Relaxed structures from a DFT study of a free-standing (100) film of 5 cation layers cut from polar orthorhombic (Pca21) ZrO2; polar axis c, bare

They can include metastable forms, forms that only their symmetry keeps from distorting, and reference structures, such as a clean host or a free molecule. Many lattices were held, and may come from another functional. Learned potentials proposed many of the starting structures, and made any amorphous part.

A film (20 O and 10 Zr atoms), relaxed in r2SCAN+rVV10:
30
Lattice="5.0622 0 0 0 5.0847 0 0 0 26.6" pbc="T T F"
O 2.727 4.935 6.988
O 0.25 0.776 7.163
Zr 1.141 4.38 8.033
Zr 3.672 1.222 8.132
O 4.621 3.104 8.546
O 2.37 0.1 9.447
O 2.31 2.588 9.379
O 4.873 0.4 9.727
Zr 3.699 3.777 10.398
Zr 1.388 1.312 10.846
O 0.315 3.081 11.327
O 2.784 0.012 11.882
O 2.7 2.552 12.084
O 0.346 0.533 12.524
Zr 1.35 3.837 13.114
Zr 3.721 1.255 13.436
O 4.77 3.044 14.005
O 2.355 0.007 14.452
O 2.398 2.539 14.789
O 4.77 0.462 15.159
Zr 3.751 3.819 15.791
Zr 1.339 1.26 16.065
O 0.247 2.923 16.702
O 2.66 0.001 17.015
O 2.643 2.529 17.57
O 0.22 0.303 17.799
Zr 1.322 3.85 18.519
Zr 3.774 1.244 18.669
O 0 2.659 19.432
O 2.58 5.051 19.612

A film (20 O and 10 Zr atoms), relaxed in r2SCAN+rVV10:
30
Lattice="5.0622 0 0 0 5.0847 0 0 0 26.6" pbc="T T F"
O 2.494 2.564 6.975
O 5.059 0.137 7.096
Zr 1.286 3.848 7.901
Zr 3.761 1.347 8.031
O 4.9 2.834 8.797
O 2.447 0.038 8.965
O 2.449 2.588 9.591
O 4.878 0.345 9.8
Zr 3.747 3.857 10.524
Zr 1.304 1.325 10.748
O 0.232 2.956 11.459
O 2.645 0.053 11.719
O 2.653 2.599 12.208
O 0.231 0.426 12.482
Zr 1.319 3.86 13.174
Zr 3.74 1.318 13.426
O 4.828 2.969 14.119
O 2.406 0.057 14.392
O 2.414 2.597 14.88
O 4.827 0.416 15.142
Zr 3.753 3.87 15.852
Zr 1.31 1.318 16.077
O 0.18 2.892 16.801
O 2.611 0.052 17.008
O 2.611 2.587 17.636
O 0.162 0.299 17.805
Zr 1.299 3.896 18.569
Zr 3.775 1.313 18.699
O 0.001 2.688 19.505
O 2.566 0.03 19.625

A film (20 O and 10 Zr atoms), relaxed in r2SCAN+rVV10:
30
Lattice="5.0622 0 0 0 5.0847 0 0 0 26.4" pbc="T T F"
O 0.012 0.174 6.976
O 2.543 2.716 6.975
Zr 3.809 1.444 7.917
Zr 1.278 3.987 7.917
O 2.543 0.173 8.854
O 0.012 2.716 8.854
O 0.011 0.175 9.595
O 2.542 2.717 9.595
Zr 1.272 1.449 10.568
Zr 3.803 3.991 10.567
O 2.541 0.181 11.561
O 0.01 2.724 11.561
O 0.008 0.179 12.201
O 2.539 2.721 12.201
Zr 3.793 1.438 13.2
Zr 1.261 3.981 13.2
O 2.528 0.168 14.2
O 5.06 2.71 14.199
O 5.058 0.167 14.838
O 2.527 2.709 14.838
Zr 1.26 1.439 15.833
Zr 3.791 3.982 15.833
O 2.521 0.163 16.804
O 5.052 2.706 16.804
O 5.05 0.162 17.547
O 2.519 2.704 17.547
Zr 3.783 1.432 18.483
Zr 1.252 3.974 18.483
O 2.518 0.162 19.425
O 5.049 2.704 19.424
